Relaxed point defects in BaSnN2 (P212121)

Each is one defect in a periodic cell, named by the atoms that it adds and removes. Nearby atoms may have rearranged, and its site needn't be the most stable one. Unless it was free, the lattice is the bulk crystal's, which may come from another functional.

Ba in place of one N atom (Ba17N31Sn16, charge +4, atomic moments summing to 0.6 μB), loosely relaxed in r2SCAN+rVV10:
64
Lattice="6.0893 -6.1071 -7.8191 6.0893 6.1071 -7.8191 6.0893 -6.1071 7.8191" pbc="T T T"
N 10.545 -0.515 -11.785
N 13.546 -2.653 -11.36
Ba 9.49 1.926 -10.825
Sn 12.002 -1.478 -10.668
N 11.014 -2.841 -9.371
Ba 8.946 -0.858 -9.379
Sn 12.208 -4.49 -8.696
N 16.575 -5.519 -8.152
N 10.71 0.624 -8.062
Ba 8.955 -3.485 -7.775
N 10.686 -5.6 -7.721
N 13.626 -3.53 -7.568
N 7.628 2.388 -7.511
Sn 15.23 -4.645 -6.866
Ba 5.76 4.604 -6.863
Ba 5.782 -1.467 -6.845
Ba 11.869 -1.436 -6.782
Sn 9.23 1.264 -6.807
N 8.425 -0.705 -6.464
N 14.207 -6.338 -6.202
N 8.099 -6.473 -6.07
Sn 9.896 -5.509 -5.815
N 10.059 -3.512 -5.365
Ba 6.345 1.475 -5.006
Sn 15.121 -7.674 -4.939
Sn 8.824 -8.031 -4.841
Ba 6.353 -4.673 -4.812
Ba 12.661 -4.344 -4.82
Sn 9.093 -1.716 -4.768
N 4.66 -0.557 -4.291
N 10.447 -6.739 -4.229
N 10.682 -0.576 -4.098
N 13.655 -8.529 -3.745
N 7.601 -2.508 -3.618
N 13.807 -2.286 -3.578
Ba 3.329 1.521 -3.19
Sn 12.046 -7.44 -3.03
Sn 5.983 -1.388 -2.937
Sn 12.131 -1.328 -2.829
Ba 9.264 1.484 -2.845
Ba 9.371 -4.505 -2.634
N 12.944 -5.652 -2.457
N 7.023 -5.9 -2.279
N 6.927 0.311 -2.227
N 11.131 -8.78 -1.753
N 5.13 -2.727 -1.625
N 11.266 -2.675 -1.542
Sn 12.041 -10.509 -1.009
Ba 8.817 -7.586 -0.955
Sn 6.192 -4.454 -1.046
Sn 12.251 -4.415 -0.958
Ba 8.824 -1.449 -1.029
Ba 2.783 -1.451 -0.859
N 10.672 -5.52 -0.174
N 7.689 -3.601 0.073
Sn 9.21 -4.637 0.983
Ba 5.949 -1.747 1.014
N 8.114 -6.271 1.677
N 10.062 -9.404 2.223
N 10.106 -3.263 2.255
N 3.9 -3.498 2.373
Sn 9.061 -7.654 2.853
Ba 6.278 -4.601 2.997
N 7.074 -5.695 5.652

Ba in place of one Sn atom (Ba17N32Sn15, charge -2), loosely relaxed in r2SCAN+rVV10:
64
Lattice="6.0893 -6.1071 -7.8191 6.0893 6.1071 -7.8191 6.0893 -6.1071 7.8191" pbc="T T T"
N 10.691 -0.587 -12.095
N 13.786 -2.679 -11.541
Sn 12.166 -1.469 -10.902
Ba 9.437 1.449 -10.707
N 11.243 -2.749 -9.537
Ba 8.843 -1.624 -8.868
Sn 12.233 -4.424 -8.812
N 10.359 0.363 -8.168
N 10.556 -5.479 -8.136
N 16.652 -5.544 -8.079
N 7.487 -3.652 -7.493
N 13.626 -3.569 -7.548
N 7.503 2.447 -7.5
Ba 5.798 -1.515 -6.866
Sn 9.142 1.303 -6.873
Sn 9.156 -4.717 -6.843
Sn 15.259 -4.662 -6.822
Ba 11.847 -1.513 -6.825
Ba 5.841 4.566 -6.787
N 8.182 -6.429 -6.152
N 8.092 -0.358 -6.086
N 14.204 -6.259 -6.048
N 10.067 -3.349 -5.591
N 4.248 2.737 -5.347
Sn 15.099 -7.859 -5.043
Sn 9.077 -7.825 -4.905
Ba 6.335 -4.595 -4.897
Ba 12.45 -4.551 -4.876
Ba 6.424 1.441 -4.889
Sn 9.025 -1.688 -4.845
N 10.743 -6.729 -4.26
N 4.623 -0.508 -4.308
N 10.69 -0.595 -4.204
N 13.747 -2.473 -3.664
N 13.802 -8.592 -3.588
N 7.64 -2.517 -3.54
Sn 12.138 -7.524 -2.962
Ba 9.464 -4.632 -3.004
Sn 5.952 -1.374 -2.946
Sn 12.113 -1.397 -2.945
Ba 3.354 1.513 -2.916
Ba 9.396 1.474 -2.936
N 7.339 -6.018 -2.63
N 13.094 -5.814 -2.237
N 7.038 0.281 -2.214
N 11.197 -8.898 -1.725
N 11.219 -2.743 -1.663
N 4.915 -2.598 -1.744
Sn 12.2 -10.579 -0.97
Ba 8.854 -7.628 -1.033
Sn 12.2 -4.456 -0.964
Ba 2.709 -1.559 -0.975
Ba 8.881 -1.493 -0.998
Ba 6.399 -4.461 -0.828
N 10.535 -5.502 -0.273
N 7.9 -3.11 0.923
Ba 5.772 -1.438 0.951
Sn 9.317 -4.608 1.155
N 8.12 -6.293 1.663
N 4.03 -3.382 2.133
N 10.101 -9.371 2.19
Sn 9.054 -7.711 2.903
Ba 6.349 -4.514 2.978
N 7.028 -5.806 5.569

Ba in place of one Sn atom (Ba17N32Sn15, charge -1, atomic moments summing to 0.7 μB), loosely relaxed in r2SCAN+rVV10:
64
Lattice="6.0893 -6.1071 -7.8191 6.0893 6.1071 -7.8191 6.0893 -6.1071 7.8191" pbc="T T T"
N 10.663 -0.562 -12.079
N 13.789 -2.579 -11.5
Sn 12.061 -1.529 -10.908
Ba 9.415 1.492 -10.669
N 11.209 -2.78 -9.521
Sn 12.229 -4.446 -8.801
Ba 8.838 -1.606 -8.843
N 10.42 0.389 -8.161
N 10.549 -5.49 -8.133
N 16.655 -5.537 -8.09
N 7.485 -3.644 -7.488
N 13.617 -3.586 -7.539
N 7.508 2.446 -7.491
Ba 5.816 -1.481 -6.872
Sn 9.163 1.31 -6.876
Sn 9.159 -4.707 -6.841
Sn 15.261 -4.669 -6.829
Ba 11.84 -1.52 -6.804
Ba 5.831 4.578 -6.819
N 8.167 -6.407 -6.134
N 14.217 -6.29 -6.084
N 8.105 -0.337 -6.069
N 10.075 -3.355 -5.575
N 4.227 2.764 -5.386
Sn 15.099 -7.835 -5.016
Sn 9.092 -7.802 -4.921
Ba 6.324 -4.574 -4.944
Ba 12.485 -4.552 -4.891
Ba 6.432 1.469 -4.878
Sn 9.026 -1.692 -4.841
N 10.752 -6.718 -4.258
N 4.646 -0.513 -4.327
N 10.686 -0.595 -4.192
N 13.758 -2.467 -3.656
N 13.81 -8.591 -3.578
N 7.643 -2.539 -3.53
Sn 12.141 -7.525 -2.96
Ba 9.514 -4.626 -3.037
Sn 5.961 -1.372 -2.943
Sn 12.115 -1.4 -2.941
Ba 3.332 1.489 -2.92
Ba 9.401 1.477 -2.938
N 7.298 -6.107 -2.631
N 13.092 -5.816 -2.228
N 7.047 0.289 -2.228
N 11.195 -8.896 -1.725
N 11.207 -2.76 -1.679
N 4.938 -2.586 -1.708
Sn 12.207 -10.572 -0.976
Ba 8.88 -7.679 -0.987
Sn 12.202 -4.453 -0.956
Ba 2.711 -1.554 -0.966
Ba 8.876 -1.493 -0.972
Ba 6.475 -4.467 -0.939
N 10.516 -5.496 -0.291
N 7.818 -3.188 0.875
Ba 5.787 -1.452 0.95
Sn 9.3 -4.621 1.148
N 8.121 -6.309 1.659
N 10.106 -9.371 2.173
N 4.011 -3.377 2.16
Sn 9.061 -7.715 2.901
Ba 6.348 -4.504 2.983
N 7.031 -5.813 5.579

Sn in place of one N atom (Ba16N31Sn17, charge +1), relaxed in r2SCAN+rVV10:
64
Lattice="6.0893 -6.1071 -7.8191 6.0893 6.1071 -7.8191 6.0893 -6.1071 7.8191" pbc="T T T"
N 10.537 -0.553 -11.748
N 13.625 -2.467 -11.605
Sn 12.06 -1.457 -10.703
Ba 9.374 1.652 -10.576
N 11.19 -2.855 -9.458
Ba 8.928 -1.378 -9.007
Sn 12.303 -4.501 -8.786
N 16.519 -5.523 -8.36
N 10.614 0.558 -8.059
N 10.957 -5.766 -7.875
N 13.68 -3.578 -7.573
N 7.601 2.54 -7.599
Sn 7.821 -3.947 -7.293
Sn 15.315 -4.679 -6.931
Ba 5.778 4.712 -6.9
Ba 11.892 -1.576 -6.828
Ba 5.698 -1.456 -6.769
Sn 9.163 1.381 -6.845
N 14.356 -6.406 -6.257
N 8.141 -6.139 -6.167
Sn 9.995 -5.086 -6.222
N 8.159 -0.377 -6.249
N 10.44 -3.362 -5.194
Sn 8.969 -7.77 -4.969
Ba 6.294 1.526 -4.969
Sn 15.155 -7.726 -4.91
Sn 9.061 -1.746 -4.929
Ba 12.807 -4.536 -4.816
Ba 6.202 -4.564 -4.564
N 10.615 -6.539 -4.454
N 4.589 -0.566 -4.161
N 10.636 -0.565 -4.231
N 13.629 -8.562 -3.795
N 7.69 -2.498 -3.579
N 13.793 -2.443 -3.528
Sn 12.038 -7.442 -3.077
Ba 9.267 1.498 -3.062
Sn 12.048 -1.433 -2.989
Sn 6.029 -1.401 -2.93
Ba 3.261 1.576 -2.935
Ba 9.413 -4.551 -2.786
N 7.017 0.323 -2.352
N 13.046 -5.791 -2.295
N 7.054 -5.923 -2.177
N 11.034 -8.812 -1.931
N 5.153 -2.805 -1.683
N 11.211 -2.706 -1.591
Sn 12.021 -10.55 -1.267
Ba 8.833 -1.512 -1.067
Ba 8.83 -7.621 -0.971
Sn 6.17 -4.507 -0.963
Sn 12.228 -4.415 -0.965
Ba 2.813 -1.37 -0.985
N 10.626 -5.518 -0.235
N 7.632 -3.663 0.193
Sn 9.21 -4.689 1.01
Ba 5.993 -1.725 1.06
N 8.165 -6.388 1.672
N 3.943 -3.312 2.201
N 10.127 -3.287 2.237
N 10.031 -9.479 2.285
Ba 6.291 -4.657 2.879
Sn 9.041 -7.745 2.955
N 6.962 -5.811 5.389

Sn in place of one N atom (Ba16N31Sn17, charge +3), loosely relaxed in r2SCAN+rVV10:
64
Lattice="6.0893 -6.1071 -7.8191 6.0893 6.1071 -7.8191 6.0893 -6.1071 7.8191" pbc="T T T"
N 10.755 -0.537 -12.072
N 13.718 -2.471 -11.554
Sn 12.087 -1.433 -10.789
Ba 9.456 1.437 -10.76
N 11.106 -2.892 -9.691
Ba 8.906 -1.532 -8.906
Sn 12.129 -4.468 -8.774
N 16.251 -5.469 -8.371
N 10.522 0.544 -8.214
Sn 8.172 -4.764 -8.019
N 10.583 -5.646 -7.944
N 13.441 -3.553 -7.481
N 7.494 2.431 -7.43
Sn 15.083 -4.675 -6.887
Sn 9.173 1.329 -6.866
Ba 5.784 4.745 -6.919
Ba 5.852 -1.357 -6.768
Ba 11.909 -1.424 -6.799
N 8.162 -6.14 -6.203
N 8.285 -0.39 -6.091
N 14.17 -6.31 -6.023
Sn 10.019 -5.144 -6.015
N 10.368 -3.303 -5.313
Sn 9.021 -7.841 -4.98
Ba 6.305 1.619 -4.976
Sn 15.177 -7.703 -4.907
Ba 6.314 -4.483 -4.802
Sn 9.219 -1.661 -4.754
Ba 12.737 -4.278 -4.626
N 10.639 -6.524 -4.489
N 4.764 -0.598 -4.332
N 10.85 -0.511 -4.099
N 13.758 -8.526 -3.646
N 7.77 -2.493 -3.572
N 13.954 -2.273 -3.376
Ba 3.322 1.463 -3.216
Sn 12.098 -7.401 -3.096
Ba 9.179 1.415 -3.053
Sn 6.079 -1.411 -2.97
Sn 12.218 -1.296 -2.769
Ba 9.369 -4.587 -2.716
N 10.909 -8.847 -2.259
N 7.057 -5.919 -2.209
N 13.066 -5.794 -2.223
N 6.977 0.243 -2.136
N 5.158 -2.88 -1.859
N 11.261 -2.711 -1.614
Ba 8.809 -7.702 -0.972
Sn 6.13 -4.515 -1.015
Ba 8.855 -1.579 -1.007
Sn 11.677 -10.256 -0.912
Sn 12.194 -4.438 -0.915
Ba 2.939 -1.807 -0.929
N 10.558 -5.558 -0.248
N 7.525 -3.674 0.226
Ba 6.001 -1.587 0.918
Sn 9.138 -4.702 0.99
N 8.116 -6.295 1.861
N 4.019 -3.263 2.008
N 10.09 -3.256 2.132
N 10.01 -9.447 2.159
Sn 9.13 -7.728 2.945
Ba 6.248 -4.464 3.013
N 7.006 -5.675 6.028

Sn in place of one N atom (Ba16N31Sn17, charge +5), relaxed in r2SCAN+rVV10:
64
Lattice="6.0893 -6.1071 -7.8191 6.0893 6.1071 -7.8191 6.0893 -6.1071 7.8191" pbc="T T T"
N 10.725 -0.544 -12.068
N 13.689 -2.491 -11.586
Sn 12.079 -1.427 -10.803
Ba 9.471 1.434 -10.752
N 11.072 -2.857 -9.7
Ba 8.907 -1.505 -8.897
Sn 12.061 -4.404 -8.772
N 16.474 -5.455 -8.238
N 10.541 0.531 -8.181
N 10.279 -5.382 -7.955
Sn 8.14 -4.862 -7.908
N 13.457 -3.574 -7.514
N 7.518 2.421 -7.45
Sn 15.132 -4.654 -6.892
Sn 9.181 1.327 -6.855
Ba 5.796 4.682 -6.866
Ba 5.843 -1.447 -6.84
Ba 11.9 -1.442 -6.789
N 14.208 -6.332 -6.116
N 8.137 -6.118 -6.127
N 8.275 -0.388 -6.08
Sn 9.98 -5.104 -5.876
N 10.398 -3.265 -5.227
Ba 6.266 1.584 -5.06
Sn 9.009 -7.859 -4.989
Sn 15.162 -7.71 -4.929
Ba 6.304 -4.488 -4.719
Ba 12.784 -4.317 -4.655
Sn 9.213 -1.619 -4.716
N 10.629 -6.546 -4.467
N 4.779 -0.594 -4.355
N 10.815 -0.421 -4.002
N 13.726 -8.567 -3.692
N 7.788 -2.46 -3.521
N 13.957 -2.296 -3.428
Ba 3.326 1.467 -3.24
Sn 12.137 -7.385 -3.128
Sn 6.066 -1.419 -2.972
Ba 9.013 1.429 -3.002
Sn 12.208 -1.374 -2.826
Ba 9.37 -4.554 -2.655
N 7.046 -5.91 -2.223
N 13.099 -5.803 -2.24
N 11.013 -8.748 -2.032
N 6.889 0.181 -1.956
N 5.145 -2.884 -1.859
N 11.283 -2.726 -1.602
Sn 11.765 -10.457 -1.323
Sn 6.128 -4.513 -1.01
Ba 2.913 -1.84 -0.965
Ba 8.901 -1.554 -0.966
Ba 8.785 -7.647 -0.931
Sn 12.22 -4.458 -0.925
N 10.595 -5.566 -0.223
N 7.526 -3.648 0.22
Ba 5.973 -1.499 0.794
Sn 9.147 -4.698 0.977
N 8.125 -6.32 1.795
N 4.032 -3.229 1.975
N 10.049 -9.428 2.13
N 10.079 -3.265 2.134
Ba 6.253 -4.466 2.841
Sn 9.147 -7.72 2.916
N 7.137 -5.778 6.028

Sn in place of one N atom (Ba16N31Sn17, charge -1), loosely relaxed in r2SCAN+rVV10:
64
Lattice="6.0893 -6.1071 -7.8191 6.0893 6.1071 -7.8191 6.0893 -6.1071 7.8191" pbc="T T T"
N 10.696 -0.571 -11.926
N 13.821 -2.508 -11.371
Sn 12.191 -1.426 -10.752
Ba 9.429 1.767 -10.832
N 11.266 -2.853 -9.56
Ba 9.202 -1.067 -9.315
Sn 12.293 -4.502 -8.76
N 16.553 -5.583 -8.201
N 10.844 -5.691 -7.906
N 10.662 0.579 -7.875
Sn 7.829 -3.188 -7.579
N 7.586 2.536 -7.594
N 13.661 -3.581 -7.526
Sn 15.294 -4.666 -6.867
Ba 5.857 4.651 -6.895
Ba 11.88 -1.617 -6.784
Sn 9.143 1.43 -6.752
Sn 9.502 -4.888 -6.575
Ba 5.676 -1.169 -6.609
N 14.304 -6.365 -6.185
N 8.215 -6.468 -6.057
N 8.067 -0.033 -5.753
N 10.275 -3.418 -5.273
Sn 15.192 -7.74 -4.961
Ba 12.538 -4.658 -4.856
Sn 9.005 -1.727 -4.939
Sn 9.145 -7.797 -4.803
Ba 6.367 -4.578 -4.824
Ba 6.257 1.659 -4.71
N 10.691 -0.635 -4.267
N 10.745 -6.636 -4.183
N 4.523 -0.533 -4.02
N 13.727 -8.57 -3.779
N 7.651 -2.519 -3.567
N 13.739 -2.494 -3.643
Ba 9.322 1.367 -3.062
Sn 12.066 -1.45 -2.978
Sn 12.129 -7.533 -2.922
Ba 9.416 -4.602 -2.861
Sn 6.016 -1.421 -2.883
Ba 3.187 1.621 -2.8
N 13.125 -5.778 -2.285
N 7.045 -5.852 -2.174
N 7.052 0.24 -2.212
N 11.019 -8.99 -2.001
N 5.096 -2.809 -1.647
N 11.207 -2.752 -1.637
Sn 12.047 -10.582 -1.094
Ba 8.899 -7.695 -1.003
Sn 12.246 -4.431 -0.989
Ba 8.854 -1.557 -1.008
Sn 6.132 -4.483 -0.929
Ba 2.807 -1.424 -0.943
N 10.569 -5.498 -0.345
N 7.569 -3.618 0.254
Sn 9.186 -4.677 0.952
Ba 5.91 -1.624 1.097
N 8.174 -6.374 1.646
N 10.137 -3.281 2.136
N 10.102 -9.394 2.242
N 4.042 -3.328 2.251
Sn 9.027 -7.704 2.95
Ba 6.306 -4.632 2.917
N 6.971 -5.871 5.537

Sn in place of one N atom (Ba16N31Sn17, charge +2, atomic moments summing to 0.6 μB), loosely relaxed in r2SCAN+rVV10:
64
Lattice="6.0893 -6.1071 -7.8191 6.0893 6.1071 -7.8191 6.0893 -6.1071 7.8191" pbc="T T T"
N 10.533 -0.54 -11.768
N 13.596 -2.465 -11.643
Sn 12.043 -1.456 -10.717
Ba 9.403 1.652 -10.589
N 11.173 -2.858 -9.476
Ba 8.939 -1.368 -9.006
Sn 12.268 -4.502 -8.773
N 16.444 -5.539 -8.349
N 10.617 0.561 -8.083
N 10.87 -5.719 -7.855
N 13.647 -3.565 -7.572
N 7.607 2.529 -7.585
Sn 7.898 -4.104 -7.399
Sn 15.261 -4.682 -6.919
Sn 9.179 1.374 -6.853
Ba 5.76 4.691 -6.913
Ba 11.891 -1.553 -6.82
Ba 5.765 -1.506 -6.818
N 14.301 -6.394 -6.229
N 8.151 -6.086 -6.19
N 8.202 -0.397 -6.246
Sn 10.052 -5.124 -6.092
N 10.443 -3.343 -5.163
Sn 8.957 -7.789 -4.98
Ba 6.282 1.509 -5.01
Sn 15.139 -7.717 -4.91
Sn 9.105 -1.711 -4.888
Ba 12.835 -4.48 -4.76
Ba 6.221 -4.591 -4.634
N 10.589 -6.544 -4.432
N 4.623 -0.573 -4.226
N 10.661 -0.536 -4.167
N 13.633 -8.572 -3.774
N 7.676 -2.514 -3.643
N 13.827 -2.394 -3.509
Sn 12.046 -7.444 -3.074
Ba 9.217 1.51 -3.06
Sn 6.032 -1.407 -2.968
Ba 3.298 1.547 -2.996
Sn 12.082 -1.403 -2.938
Ba 9.402 -4.539 -2.738
N 13.046 -5.793 -2.291
N 6.991 0.31 -2.326
N 7.043 -5.91 -2.224
N 11.012 -8.801 -1.935
N 5.177 -2.805 -1.705
N 11.23 -2.709 -1.579
Sn 11.918 -10.544 -1.215
Ba 8.82 -1.519 -1.076
Ba 8.816 -7.597 -0.961
Sn 6.178 -4.511 -0.976
Sn 12.235 -4.426 -0.951
Ba 2.85 -1.421 -0.999
N 10.654 -5.54 -0.189
N 7.637 -3.664 0.179
Sn 9.207 -4.692 1.012
Ba 5.996 -1.719 1.025
N 8.146 -6.37 1.687
N 3.954 -3.302 2.181
N 10.114 -3.276 2.231
N 10.043 -9.473 2.25
Sn 9.062 -7.736 2.928
Ba 6.285 -4.647 2.893
N 6.986 -5.776 5.515

Sn in place of one N atom (Ba16N31Sn17, charge +4, atomic moments summing to 0.7 μB), relaxed in r2SCAN+rVV10:
64
Lattice="6.0893 -6.1071 -7.8191 6.0893 6.1071 -7.8191 6.0893 -6.1071 7.8191" pbc="T T T"
N 10.754 -0.539 -12.082
N 13.714 -2.48 -11.562
Sn 12.089 -1.429 -10.798
Ba 9.464 1.423 -10.763
N 11.085 -2.886 -9.72
Ba 8.906 -1.529 -8.9
Sn 12.088 -4.434 -8.778
N 16.333 -5.459 -8.325
N 10.521 0.535 -8.206
N 10.409 -5.517 -7.963
Sn 8.199 -4.832 -7.974
N 13.428 -3.564 -7.487
N 7.496 2.42 -7.428
Sn 15.091 -4.666 -6.892
Sn 9.173 1.322 -6.86
Ba 5.793 4.721 -6.9
Ba 5.854 -1.382 -6.788
Ba 11.912 -1.416 -6.785
N 8.154 -6.133 -6.168
N 14.179 -6.316 -6.053
N 8.281 -0.387 -6.07
Sn 10.002 -5.131 -5.936
N 10.384 -3.288 -5.279
Sn 9.022 -7.856 -4.985
Ba 6.286 1.613 -5.002
Sn 15.177 -7.704 -4.919
Ba 6.314 -4.48 -4.772
Sn 9.221 -1.649 -4.732
Ba 12.756 -4.279 -4.624
N 10.643 -6.538 -4.487
N 4.782 -0.598 -4.341
N 10.844 -0.478 -4.07
N 13.759 -8.536 -3.659
N 7.786 -2.483 -3.54
N 13.963 -2.272 -3.391
Ba 3.309 1.461 -3.243
Sn 12.121 -7.393 -3.119
Sn 6.08 -1.418 -2.965
Ba 9.117 1.406 -3.035
Sn 12.22 -1.313 -2.786
Ba 9.369 -4.58 -2.684
N 10.931 -8.833 -2.244
N 7.054 -5.918 -2.207
N 13.078 -5.801 -2.223
N 6.942 0.201 -2.023
N 5.15 -2.888 -1.865
N 11.277 -2.716 -1.615
Sn 11.725 -10.307 -1.054
Ba 8.807 -7.69 -0.957
Sn 6.125 -4.518 -1.009
Ba 8.881 -1.579 -0.98
Sn 12.201 -4.447 -0.916
Ba 2.922 -1.845 -0.945
N 10.566 -5.561 -0.241
N 7.512 -3.661 0.234
Ba 5.984 -1.532 0.839
Sn 9.135 -4.699 0.983
N 8.122 -6.297 1.85
N 4.029 -3.244 1.974
N 10.028 -9.432 2.127
N 10.087 -3.256 2.12
Sn 9.145 -7.723 2.935
Ba 6.24 -4.448 2.95
N 7.053 -5.704 6.047

Sn in place of one Ba atom (Ba15N32Sn17, charge +2), loosely relaxed in r2SCAN+rVV10:
64
Lattice="6.0893 -6.1071 -7.8191 6.0893 6.1071 -7.8191 6.0893 -6.1071 7.8191" pbc="T T T"
N 10.859 -0.5 -12.145
N 13.764 -2.468 -11.423
Sn 12.122 -1.418 -10.781
Ba 9.379 1.495 -10.718
N 11.274 -2.777 -9.474
Sn 12.267 -4.521 -8.755
Ba 8.914 -1.456 -8.823
N 16.711 -5.566 -8.155
N 10.573 -5.541 -7.97
N 10.663 0.552 -7.984
N 7.652 -3.568 -7.825
N 13.77 -3.617 -7.594
N 7.579 2.527 -7.604
Sn 15.392 -4.724 -6.825
Sn 9.112 -4.589 -6.811
Ba 5.899 -1.691 -6.768
Ba 11.973 -1.57 -6.801
Sn 9.179 1.455 -6.837
Ba 5.904 4.654 -6.845
N 14.292 -6.361 -6.177
N 8.132 -0.233 -6.135
N 7.913 -5.907 -5.626
N 10.122 -3.269 -5.611
N 4.232 -3.539 -5.389
Sn 15.195 -7.727 -4.954
Sn 9.025 -1.659 -4.952
Ba 12.451 -4.611 -4.926
Ba 6.308 1.513 -4.921
Sn 9.037 -7.654 -4.816
Sn 6.335 -4.74 -4.556
N 10.689 -6.622 -4.147
N 7.319 -2.726 -4.077
N 10.612 -0.595 -4.12
N 4.585 -0.535 -4.115
N 13.774 -8.579 -3.72
N 13.781 -2.545 -3.682
Ba 9.404 -4.539 -2.987
Sn 5.981 -1.484 -2.957
Sn 12.111 -1.457 -2.964
Sn 12.137 -7.522 -2.943
Ba 9.332 1.489 -2.898
Ba 3.264 1.58 -2.871
N 6.83 -5.565 -2.57
N 13.155 -5.851 -2.248
N 7.063 0.133 -2.17
N 11.179 -8.923 -1.762
N 11.214 -2.826 -1.722
N 5.085 -2.759 -1.624
Sn 12.236 -10.591 -1.062
Ba 8.941 -7.605 -1.042
Sn 12.238 -4.493 -0.978
Sn 6.111 -4.42 -0.956
Ba 2.809 -1.509 -1.042
Ba 8.931 -1.557 -0.938
N 10.654 -5.601 -0.222
N 7.591 -3.672 0.248
Sn 9.235 -4.73 0.987
Ba 5.853 -1.518 0.996
N 8.215 -6.432 1.678
N 10.156 -3.262 2.145
N 3.955 -3.182 2.168
Ba 6.291 -4.592 2.891
Sn 9.131 -7.774 2.957
N 7.053 -5.873 5.513

Sn in place of one Ba atom (Ba15N32Sn17, charge +1, atomic moments summing to 0.8 μB), loosely relaxed in r2SCAN+rVV10:
64
Lattice="6.0893 -6.1071 -7.8191 6.0893 6.1071 -7.8191 6.0893 -6.1071 7.8191" pbc="T T T"
N 10.795 -0.561 -12.056
N 13.752 -2.512 -11.458
Ba 9.444 1.554 -10.861
Sn 12.118 -1.474 -10.768
N 11.214 -2.807 -9.489
Sn 12.219 -4.539 -8.798
Ba 8.902 -1.419 -8.838
N 16.694 -5.547 -8.15
N 10.573 -5.581 -7.977
N 10.688 0.551 -7.994
N 7.684 -3.576 -7.812
N 13.695 -3.629 -7.669
N 7.593 2.536 -7.564
Sn 15.321 -4.689 -6.878
Sn 9.149 -4.602 -6.811
Ba 11.946 -1.583 -6.821
Sn 9.205 1.449 -6.838
Ba 5.874 4.676 -6.814
Ba 5.893 -1.764 -6.711
N 14.285 -6.362 -6.178
N 8.165 -0.247 -6.149
N 8.019 -6.02 -5.685
N 10.139 -3.283 -5.585
Ba 6.296 1.479 -4.952
Sn 15.175 -7.734 -4.936
Ba 12.466 -4.607 -4.929
Sn 9.051 -1.649 -4.922
Sn 9.068 -7.687 -4.81
Sn 6.529 -4.818 -4.533
N 10.705 -6.634 -4.13
N 4.551 -0.551 -4.125
N 10.612 -0.57 -4.087
N 7.477 -2.676 -3.901
N 13.741 -8.587 -3.722
N 13.715 -2.5 -3.681
Sn 5.97 -1.49 -2.971
Sn 12.141 -7.511 -2.921
Ba 9.486 -4.533 -2.929
Sn 12.09 -1.438 -2.923
Ba 9.328 1.518 -2.883
Ba 3.243 1.574 -2.884
N 6.948 -5.68 -2.514
N 13.171 -5.81 -2.273
N 7.031 0.154 -2.225
N 11.195 -8.899 -1.715
N 5.083 -2.791 -1.653
N 11.223 -2.804 -1.642
Ba 2.8 -1.524 -1.058
Sn 12.239 -10.582 -1.031
Ba 8.94 -7.597 -1.011
Sn 6.139 -4.445 -0.994
Ba 8.914 -1.524 -0.982
Sn 12.271 -4.488 -0.95
N 10.692 -5.61 -0.177
N 7.62 -3.634 0.169
Sn 9.228 -4.699 0.966
Ba 5.866 -1.548 0.989
N 8.132 -6.342 1.658
N 10.037 -9.432 2.249
N 10.133 -3.273 2.168
N 3.992 -3.214 2.186
Sn 9.03 -7.711 2.916
Ba 6.291 -4.606 2.902
N 7.045 -5.86 5.545
